Relaxed surfaces of Sc6Ta2C7 (C2/m)

Miller indices refer to the conventional cell with roughly a = 11.2 Å, b = 6.5 Å, c = 5.7 Å, beta = 109.8°. A slab's termination, or an adsorbate's site, needn't be the most stable one. Unless it was free, the lattice is the bulk crystal's, which may come from another functional.

A (221) slab (35 C, 30 Sc and 10 Ta atoms, net moment 1.1 μB), relaxed in r2SCAN:
75
Lattice="6.4721 0 0 -0.0416 13.0481 0 0 0 24.2569" pbc="T T F"
Sc 3.241 9.714 7.215
Sc 3.325 3.401 7.517
Sc 6.38 3.416 7.516
C 4.785 5.013 7.48
Sc 0.015 6.543 7.53
C 4.905 11.239 7.519
C 1.567 11.284 7.529
Sc 6.379 12.882 7.489
C 4.874 1.628 7.589
C 1.69 4.954 7.641
C 1.65 8.148 7.551
C 4.844 8.152 7.614
Sc 3.338 12.853 7.58
Ta 3.249 6.564 7.757
Ta 0.009 9.73 7.789
C 0.01 0.07 9.728
Ta 4.892 1.648 9.718
C 3.321 0.003 9.849
C 3.277 3.234 9.789
C 0.044 3.26 9.784
Sc 4.887 4.875 9.752
C 3.236 6.488 9.793
C 0.021 9.767 9.835
Sc 1.568 11.524 9.806
Sc 4.919 11.469 9.839
Sc 1.666 1.62 9.875
Ta 1.589 4.843 9.854
C 0.066 6.403 9.903
Sc 4.968 8.021 9.923
Sc 1.567 8.058 9.882
Sc 0.014 13.032 11.972
C 1.72 1.507 12.136
C 4.872 1.567 12.062
Sc 0.122 3.133 12.119
Sc 3.225 3.185 12.079
C 1.668 4.88 12.128
Sc 3.213 6.628 12.138
C 1.616 8.253 12.121
C 1.647 11.404 12.128
C 4.883 11.404 12.128
Ta 3.25 13.011 12.1
Sc 0.11 6.575 12.178
C 4.935 8.194 12.195
Ta 0.044 9.798 12.157
Sc 3.279 9.776 12.285
Sc 4.839 1.739 14.334
Sc 1.768 1.702 14.375
C 3.27 3.357 14.354
Ta 1.747 4.917 14.403
Sc 1.669 8.141 14.382
C 0.014 9.757 14.408
Sc 4.847 11.339 14.418
C 3.272 13.041 14.422
C 0.099 3.273 14.464
Sc 4.92 4.885 14.505
C 0.058 6.526 14.468
C 3.291 6.5 14.473
Ta 4.915 8.112 14.539
C 3.325 9.69 14.529
Sc 1.725 11.285 14.451
Ta 3.326 0.031 16.468
Ta 0.086 3.196 16.5
C 4.964 1.609 16.643
C 1.645 4.807 16.616
C 1.686 1.612 16.706
Sc 3.32 3.218 16.727
Sc 3.427 6.345 16.741
Sc 0.01 6.359 16.74
C 4.933 8.133 16.668
Sc 6.428 9.955 16.677
C 1.727 11.524 16.728
C 4.86 11.569 16.738
C 5.022 4.747 16.777
Sc 3.386 9.927 16.768
Sc 0.094 0.047 17.042

A (20-1) slab (42 C, 36 Sc and 12 Ta atoms, net moment 4.9 μB), relaxed in r2SCAN with the first 44 atoms held:
90
Lattice="7.2419 0 0 -1.3988 11.6241 0 0 0 28.7057" pbc="T T F"
C 4.296 1.481 12.052
C -0.024 7.293 12.052
C 0 0 12.158
Sc 2.198 0.638 12.159
Sc 6.442 2.145 12.156
Sc 3.721 3.667 12.159
Sc 0.723 5.174 12.156
C 2.922 5.812 12.158
Sc 5.12 6.45 12.159
Sc 2.122 7.957 12.156
Sc -0.599 9.479 12.159
Sc 3.645 10.986 12.156
C 5.868 4.331 12.263
C 1.547 10.143 12.263
Sc 4.341 1.458 14.333
Sc 0.02 7.27 14.333
Ta 7.234 0.004 14.454
C 2.165 0.647 14.459
C 6.55 2.168 14.459
C 3.694 3.689 14.459
Ta 5.867 4.331 14.464
C 0.769 5.074 14.459
Ta 2.913 5.816 14.454
C 5.086 6.459 14.459
C 2.23 7.98 14.459
C -0.626 9.501 14.459
Ta 1.547 10.143 14.464
C 3.691 10.886 14.459
Sc 1.518 2.877 14.584
Sc 4.44 8.689 14.584
C 7.233 0.004 16.654
C 2.913 5.816 16.654
Sc 2.138 0.668 16.758
Sc 6.658 2.191 16.761
Sc 3.66 3.698 16.758
C 5.859 4.336 16.76
Sc 0.815 4.974 16.761
Sc 5.059 6.48 16.758
Sc 2.338 8.003 16.761
Sc -0.66 9.51 16.758
C 1.538 10.148 16.76
Sc 3.737 10.786 16.761
C 1.563 2.855 16.865
C 4.484 8.667 16.865
C 4.295 8.767 7.514
C 0.062 0.035 7.637
C 4.279 1.491 7.611
Sc 6.423 1.996 7.611
Sc 0.818 5.283 7.613
C 2.935 5.739 7.638
Sc 5.03 6.691 7.58
C 0.008 7.283 7.641
Sc 2.226 7.892 7.597
Sc -0.833 9.41 7.575
Sc 3.773 10.931 7.588
Sc 2.177 0.688 7.656
Sc 3.647 3.649 7.663
Sc 4.328 8.745 9.748
C 2.169 0.745 9.836
C 6.511 2.138 9.813
C 3.61 3.636 9.838
C 0.77 5.118 9.819
C 5.073 6.537 9.839
C -0.688 9.458 9.839
C 3.698 10.97 9.847
Ta 4.291 1.462 9.874
Sc 1.421 2.928 9.861
Ta 2.946 5.806 9.899
Ta -0.023 7.316 9.854
C 2.171 7.93 9.852
Ta -1.383 11.611 9.9
Sc 5.847 4.352 9.998
Sc 1.518 10.149 9.999
Ta 5.834 4.345 18.834
Ta 1.461 3.094 18.937
Ta 4.514 8.657 18.896
Ta 1.644 9.937 18.872
C 3.681 3.617 19.042
Sc 2.981 5.819 19.035
C -0.667 9.321 19.042
C 6.535 2.281 19.068
C 0.703 5.014 19.094
C 5.16 6.503 19.058
C 2.285 7.998 19.098
C 3.67 10.744 19.057
Sc 5.798 11.575 19.056
Sc 0.063 7.205 19.336
Sc 4.441 1.509 19.4
C 2.366 0.077 19.838
C 1.979 1.278 19.896

A (021) slab (28 C, 24 Sc and 8 Ta atoms, net moment 2.7 μB), relaxed in r2SCAN with the first 23 atoms held:
60
Lattice="7.2419 0 0 1.5541 9.6377 0 0 0 25.457" pbc="T T F"
Sc 2.198 0.191 10.899
Sc 4.341 2.51 11.037
Sc 6.658 5.046 11.017
Ta 1.562 7.444 10.967
C 1.563 5.343 11.62
C 4.296 0.338 11.736
C 6.55 2.84 11.678
C 3.706 7.659 11.678
Sc 6.442 0.635 12.339
Sc 1.518 3.171 12.318
Ta 5.851 7.875 12.388
Sc 3.66 5.49 12.457
C 8.024 8.07 13
C 3.694 3.292 13.13
C 5.859 5.681 13.065
Ta 5.867 3.487 13.742
Sc 8.057 5.872 13.674
Sc 3.721 1.09 13.792
Sc 2.958 8.191 13.813
C 5.868 1.386 14.395
C 0.769 3.703 14.453
C 2.913 6.019 14.511
C 5.167 8.521 14.453
Sc 6.533 2.951 7.271
C 0.927 1.666 7.665
Sc 2.378 9.105 8.238
Ta 2.831 1.787 8.422
Sc 7.224 6.504 8.399
C 4.619 3.512 8.649
C 5.558 4.67 8.697
C 5.141 2.156 8.847
C 4.476 9.363 8.797
C 7.019 4.339 8.868
C 2.121 6.863 8.868
Sc 2.051 4.654 9.45
Sc 4.414 7.141 9.535
Sc 6.561 9.499 9.672
Ta 7.303 2.081 9.813
C 7.225 0.04 10.246
C 2.165 2.402 10.235
C 6.592 7.276 10.296
Sc 7.394 8.832 15.019
Ta 2.91 3.936 15.094
Sc 5.095 6.278 15.102
Sc 0.738 1.547 15.185
C 2.924 1.655 15.923
C 5.12 4.138 15.855
C 2.306 8.969 16.005
Ta 4.546 9.128 16.295
Sc 5.089 1.953 16.443
Sc 7.312 4.242 16.524
Sc 2.353 6.731 16.582
C 2.28 4.501 17.189
C 6.639 9.388 17.185
C 4.495 7.105 17.255
C 7.269 2.007 17.368
Ta 7.027 0.039 17.661
Sc 4.334 4.893 17.744
Sc 2.137 2.458 17.814
Sc 6.402 7.431 18.048

A (111) slab (42 C, 36 Sc and 12 Ta atoms, net moment 1.9 μB), relaxed in r2SCAN:
90
Lattice="8.6198 0 0 -2.4233 12.7153 0 0 0 25.5035" pbc="T T F"
C 0.404 8.362 7.689
Sc 0.278 0.028 7.892
Sc -0.833 6.521 7.907
Sc -0.313 3.195 8.024
Sc -1.424 9.471 7.997
C 7.259 1.315 8.294
C 6.672 4.577 8.312
C 5.432 10.947 8.308
C 5.99 7.661 8.381
Sc 5.381 2.638 8.509
Sc 4.163 8.991 8.464
Ta 4.928 5.864 9.029
Ta 3.695 12.188 9.034
C 3.699 3.926 9.215
C 2.562 10.369 9.23
C 4.336 0.8 9.258
C 3.134 7.136 9.256
Ta 1.235 8.397 9.547
Sc 1.904 5.236 9.701
Sc 0.695 11.612 9.671
Ta 2.575 2.104 9.813
C 1.306 0.272 9.866
C 0.687 3.324 10.012
C 0.068 6.573 9.988
C -0.576 9.717 10.129
Sc 8.096 1.455 10.511
Sc 7.474 4.743 10.494
Sc 6.844 7.797 10.543
Sc 6.275 11.071 10.469
C 5.536 5.938 10.971
C 4.33 12.313 11.001
Sc 4.837 0.779 11.513
Sc 4.239 4.12 11.484
Sc 3.591 7.17 11.494
Sc 3.004 10.411 11.452
C 3.024 2.187 11.79
C 2.372 5.284 11.938
C 1.78 8.554 11.875
C 1.166 11.639 11.92
Sc 1.788 0.265 12.207
Sc 0.575 6.639 12.181
Ta 0.019 9.792 12.273
Ta 1.171 3.515 12.388
C -1.866 11.141 12.746
C -0.013 1.573 12.752
C -0.583 4.72 12.758
C -1.225 7.931 12.752
Ta 4.999 12.346 13.115
Ta 6.151 6.07 13.231
Sc 6.805 2.881 13.297
Sc 5.595 9.223 13.323
C 5.005 4.222 13.584
C 4.39 7.307 13.629
C 3.798 10.578 13.566
C 5.57 0.959 13.714
Sc 3.757 2.366 13.991
Sc 2.579 8.692 14.009
Sc 1.931 11.741 14.02
Sc 3.166 5.451 14.051
C 1.84 3.549 14.503
C 0.635 9.923 14.533
Sc 0.498 1.691 14.993
Sc -0.105 4.79 15.035
Sc -0.673 8.064 14.96
Sc -1.304 11.118 15.01
C 6.746 6.145 15.374
C 6.102 9.288 15.516
C 5.483 12.537 15.491
C 7.288 2.874 15.638
Ta 6.018 1.042 15.691
Sc 5.475 4.25 15.833
Sc 4.266 10.625 15.803
Ta 4.935 7.464 15.956
C 4.258 2.346 16.246
C 3.037 8.726 16.248
C 3.608 5.493 16.273
C 2.471 11.935 16.288
Ta 2.476 3.673 16.469
Ta 1.242 9.997 16.474
Sc 3.212 0.508 16.995
Sc 2.007 6.87 17.039
C 0.18 8.201 17.122
C 1.334 1.831 17.209
C 0.738 4.914 17.195
C -0.502 11.284 17.192
Sc -1.025 6.39 17.506
Sc -2.137 12.666 17.479
Sc -0.305 3.118 17.611
Sc -1.617 9.34 17.597
C 5.766 7.499 17.815
